Relaxed structures: C2/c PrNbO4(110) on I41/a CaZnF4(101)

1 cell of PrNbO4(110) on 1 of CaZnF4(101), with [001] along [010]; the film is strained by +1.4% and −4.5% in the plane and +1.5% along its normal. The learned potential PET-MAD placed the film on the substrate, for up to three pairs of terminations. DFT then relaxed up to 6 Å on each side of the interface, with the rest of the substrate held and the rest of the film rigid, and the same atoms of each slab alone.

The interface (8 Ca, 32 F, 8 Nb, 32 O, 8 Pr and 8 Zn atoms), relaxed in r2SCAN+rVV10:
96
Lattice="5.2394 0 0 2.6197 6.0564 0 0 0 51.2" pbc="T T F"
F 3.365 4.997 6.534
Ca 2.183 0.522 7.08
F 1.181 2.566 7.269
F 3.745 2.09 7.465
Zn 2.462 3.927 7.862
F 6.212 5.258 8.172
F 1.077 0.466 8.925
Zn 5.051 2.015 8.919
F 3.569 3.847 9.476
F 6.163 3.213 9.962
F 3.832 1.248 10.269
Ca 5.212 5.331 10.339
F 1.453 0.855 11.517
Ca 2.617 2.838 11.486
F 6.904 4.963 11.879
F 4.285 4.302 12.196
Zn 5.239 0.39 12.663
F 3.891 1.704 13.092
F 1.348 2.672 13.415
Zn 5.239 3.985 13.844
F 0.955 0.074 14.31
F 6.194 5.469 14.628
Ca 2.62 1.524 15.025
F 3.891 3.498 15.137
F 6.588 3.144 16.094
Ca 2.62 5.118 16.206
F 4.285 1.173 16.603
F 1.665 0.512 16.92
Zn 5.239 2.657 17.387
F 3.891 3.97 17.816
F 6.588 4.938 18.139
Zn 2.62 0.195 18.568
F 6.194 2.34 19.034
F 3.575 1.679 19.352
Ca 2.621 3.775 19.771
F 3.947 5.779 19.925
F 6.618 5.406 20.792
Ca 5.23 1.372 20.938
F 4.329 3.474 21.289
F 1.704 2.738 21.662
Zn 5.147 5.078 21.97
F 1.126 0.182 22.585
F 3.808 1.098 22.74
Zn 2.477 2.3 23.407
F 5.848 4.74 23.76
F 3.198 3.978 24.08
F 6.049 2.039 24.347
Ca 4.947 0.028 24.478
O 3.442 1.666 25.486
Pr 4.957 3.635 25.713
O 3.924 5.784 26.218
O 6.579 5.218 26.507
Nb 2.462 1.04 26.942
O 1.183 2.374 27.193
O 3.708 3.566 27.766
Nb 2.505 4.974 27.999
O 3.573 0.859 28.492
O 0.981 0.194 28.878
O 6.584 4.339 29.297
Pr 5.23 2.374 29.363
Pr 5.302 5.896 30.647
O 3.924 3.942 30.697
O 1.666 2.018 31.154
O 4.313 1.402 31.485
Nb 2.797 3.279 32.002
O 6.765 4.606 32.236
O 4.084 5.914 32.787
Nb 5.446 1.194 33.025
O 3.928 3.069 33.542
O 1.336 2.453 33.88
O 4.302 0.552 34.327
Pr 5.547 4.647 34.367
O 1.62 0.14 35.708
Pr 2.996 2.102 35.671
O 1.966 4.297 36.166
O 4.614 3.681 36.497
Nb 3.098 5.559 37.014
O 4.446 0.829 37.248
O 1.765 2.137 37.798
Nb 5.746 3.474 38.037
O 4.228 5.349 38.554
O 6.876 4.733 38.892
O 4.603 2.831 39.339
Pr 3.228 0.87 39.379
Pr 3.303 4.398 40.708
O 1.917 2.417 40.767
O 4.942 0.511 41.188
O 4.955 5.91 41.622
Nb 0.817 1.744 42.099
O 4.803 3.151 42.307
O 2.188 4.436 42.929
Nb 6.065 5.757 43.202
O 2.02 1.565 43.555
O 4.585 1.034 43.898
Pr 3.605 3.141 44.248
O 5.173 4.915 44.556

The slab of I41/a CaZnF4(101) alone (8 Ca, 32 F and 8 Zn atoms), relaxed in r2SCAN+rVV10:
48
Lattice="5.2394 0 0 2.6197 6.0564 0 0 0 32" pbc="T T F"
F 3.365 4.997 6.919
Ca 2.183 0.522 7.465
F 1.181 2.566 7.654
F 3.745 2.09 7.849
Zn 2.462 3.927 8.247
F 6.212 5.258 8.557
F 1.077 0.466 9.31
Zn 5.051 2.015 9.303
F 3.569 3.847 9.861
F 6.163 3.213 10.347
F 3.832 1.248 10.653
Ca 5.212 5.331 10.724
F 1.453 0.855 11.902
Ca 2.617 2.838 11.871
F 6.904 4.963 12.264
F 4.285 4.302 12.581
Zn 5.239 0.39 13.048
F 3.891 1.704 13.477
F 1.348 2.672 13.8
Zn 5.239 3.985 14.229
F 0.955 0.074 14.695
F 6.194 5.469 15.013
Ca 2.62 1.524 15.41
F 3.891 3.498 15.521
F 6.588 3.144 16.479
Ca 2.62 5.118 16.591
F 4.285 1.173 16.988
F 1.665 0.512 17.305
Zn 5.239 2.657 17.772
F 3.891 3.97 18.201
F 6.588 4.938 18.523
Zn 2.62 0.195 18.953
F 6.194 2.34 19.419
F 3.575 1.679 19.736
Ca 2.62 3.804 20.131
F 3.786 5.787 20.099
Ca 5.266 1.31 21.278
F 6.645 5.396 21.348
F 4.309 3.426 21.662
F 1.668 2.798 22.14
F 1.547 0.119 22.689
Zn 5.428 4.624 22.698
F 4.277 1.387 23.447
Zn 2.783 2.715 23.749
F 6.737 4.557 24.147
F 4.062 4.075 24.348
Ca 0.444 0.064 24.535
F 1.879 1.649 25.081

The strained slab of C2/c PrNbO4(110) alone (8 Nb, 32 O and 8 Pr atoms), relaxed in r2SCAN+rVV10:
48
Lattice="5.2394 0 0 2.6197 6.0564 0 0 0 33.6" pbc="T T F"
O 3.405 1.882 7.294
Pr 4.959 3.652 7.671
O 4 5.762 7.992
O 6.587 5.263 8.295
Nb 2.526 1.049 8.666
O 1.164 2.369 8.941
O 3.746 3.624 9.588
Nb 2.516 5.063 9.768
O 3.627 0.895 10.249
O 1.011 0.238 10.68
O 6.618 4.375 11.06
Pr 5.275 2.401 11.165
Pr 5.34 5.929 12.421
O 3.967 3.975 12.489
O 1.706 2.049 12.941
O 4.353 1.433 13.272
Nb 2.837 3.31 13.788
O 6.805 4.637 14.023
O 4.124 5.946 14.573
Nb 5.486 1.225 14.812
O 3.968 3.1 15.329
O 1.376 2.485 15.666
O 4.342 0.583 16.113
Pr 5.587 4.679 16.153
O 1.66 0.171 17.494
Pr 3.036 2.133 17.457
O 2.006 4.328 17.952
O 4.654 3.712 18.283
Nb 3.138 5.59 18.8
O 4.486 0.86 19.034
O 1.805 2.169 19.585
Nb 5.786 3.505 19.823
O 4.268 5.38 20.34
O 6.916 4.764 20.678
O 4.643 2.862 21.125
Pr 3.268 0.902 21.165
Pr 3.343 4.429 22.494
O 1.957 2.448 22.553
O 4.982 0.542 22.975
O 4.995 5.941 23.408
Nb 0.857 1.776 23.885
O 4.843 3.182 24.093
O 2.228 4.467 24.715
Nb 6.105 5.788 24.988
O 2.06 1.597 25.341
O 4.625 1.065 25.684
Pr 3.645 3.172 26.034
O 5.213 4.947 26.342

The interface (8 Ca, 32 F, 8 Nb, 32 O, 8 Pr and 8 Zn atoms), relaxed in r2SCAN+rVV10:
96
Lattice="5.2394 0 0 2.6197 6.0564 0 0 0 51.84" pbc="T T F"
F 0.774 0.296 6.796
Zn 5.035 1.697 7.594
F 3.686 3.233 7.644
F 6.157 3.272 7.862
Ca 4.73 5.13 8.195
F 3.447 0.829 8.323
F 0.854 0.863 9.354
Ca 2.382 2.659 9.446
F 6.364 4.817 10.018
F 3.79 4.351 10.243
Zn 4.965 0.068 10.777
F 3.779 1.614 10.984
F 1.252 2.659 11.443
Zn 5.146 4.036 11.69
F 0.955 0.074 12.269
F 6.194 5.469 12.586
Ca 2.62 1.524 12.983
F 3.891 3.498 13.095
F 6.588 3.144 14.052
Ca 2.62 5.118 14.164
F 4.285 1.173 14.561
F 1.665 0.512 14.878
Zn 5.239 2.657 15.345
F 3.891 3.97 15.774
F 6.588 4.938 16.097
Zn 2.62 0.195 16.526
F 6.194 2.34 16.993
F 3.575 1.679 17.31
Ca 2.62 3.79 17.707
F 3.891 5.764 17.819
F 6.588 5.41 18.776
Ca 5.239 1.328 18.888
F 4.285 3.44 19.285
F 1.665 2.778 19.602
Zn 5.23 4.939 20.048
F 1.196 0.106 20.474
F 3.909 1.167 20.816
Zn 2.614 2.528 21.267
F 6.196 4.582 21.681
F 3.553 3.963 22.137
Ca 5.183 0.033 22.411
F 1.193 1.947 22.428
F 3.973 1.642 23.576
Ca 5.302 3.53 23.607
F 4.127 5.698 24.201
F 6.642 5.287 24.256
F 1.937 2.877 24.876
Zn 2.791 1.1 25.09
O 4.508 3.141 25.872
Pr 2.808 4.847 26.077
O 1.224 0.944 26.627
O 3.767 0.496 26.749
Nb 5.393 2.358 27.283
O 6.7 3.647 27.619
O 4.142 4.836 28.157
Nb 2.706 0.19 28.355
O 4.297 2.128 28.825
O 1.669 1.45 29.287
O 6.549 5.622 29.606
Pr 2.647 3.641 29.745
Pr 5.181 1.105 31.004
O 3.95 5.212 31.067
O 6.204 3.281 31.521
O 3.557 2.666 31.853
Nb 5.073 4.543 32.369
O 6.344 5.87 32.603
O 1.167 1.122 33.154
Nb 2.425 2.458 33.393
O 3.942 4.333 33.91
O 6.534 3.717 34.247
O 3.568 1.816 34.694
Pr 7.562 5.911 34.734
Pr 4.875 3.366 36.038
O 1.011 1.404 36.075
O 5.904 5.561 36.533
O 3.257 4.945 36.864
Nb 2.152 0.766 37.381
O 3.424 2.093 37.615
O 6.105 3.401 38.166
Nb 2.124 4.737 38.404
O 1.022 0.556 38.921
O 6.233 5.997 39.259
Pr 4.642 2.135 39.746
O 3.267 4.095 39.706
O 5.953 3.681 41.134
Pr 4.567 5.662 41.075
O 2.928 1.775 41.556
O 5.535 1.118 41.989
Nb 1.814 3.009 42.466
O 3.067 4.415 42.674
O 5.682 5.7 43.296
Nb 4.425 0.965 43.569
O 5.85 2.829 43.922
O 3.286 2.298 44.265
Pr 4.265 4.405 44.615
O 0.077 0.123 44.923

The slab of I41/a CaZnF4(101) alone (8 Ca, 32 F and 8 Zn atoms), relaxed in r2SCAN+rVV10:
48
Lattice="5.2394 0 0 2.6197 6.0564 0 0 0 32" pbc="T T F"
F 0.774 0.296 6.861
Zn 5.035 1.697 7.659
F 3.686 3.233 7.709
F 6.157 3.272 7.927
Ca 4.73 5.13 8.26
F 3.447 0.829 8.388
F 0.854 0.863 9.419
Ca 2.382 2.659 9.511
F 6.364 4.817 10.083
F 3.79 4.351 10.308
Zn 4.965 0.068 10.842
F 3.779 1.614 11.049
F 1.252 2.659 11.508
Zn 5.146 4.036 11.755
F 0.955 0.074 12.334
F 6.194 5.469 12.651
Ca 2.62 1.524 13.048
F 3.891 3.498 13.16
F 6.588 3.144 14.117
Ca 2.62 5.118 14.229
F 4.285 1.173 14.626
F 1.665 0.512 14.943
Zn 5.239 2.657 15.41
F 3.891 3.97 15.839
F 6.588 4.938 16.162
Zn 2.62 0.195 16.591
F 6.194 2.34 17.058
F 3.575 1.679 17.375
Ca 2.62 3.79 17.772
F 3.891 5.764 17.884
F 6.588 5.41 18.841
Ca 5.239 1.328 18.953
F 4.285 3.44 19.35
F 1.665 2.778 19.667
Zn 5.328 4.877 20.235
F 1.369 0.193 20.497
F 4.073 1.233 20.949
Zn 2.885 2.777 21.162
F 6.679 4.564 21.69
F 4.1 4.087 21.931
Ca 0.227 0.191 22.482
F 1.744 1.992 22.576
F 4.396 2.02 23.61
Ca 5.73 3.771 23.727
F 4.3 5.643 24.081
Zn 2.821 1.145 24.342
F 6.772 5.668 24.271
F 1.837 2.548 25.119
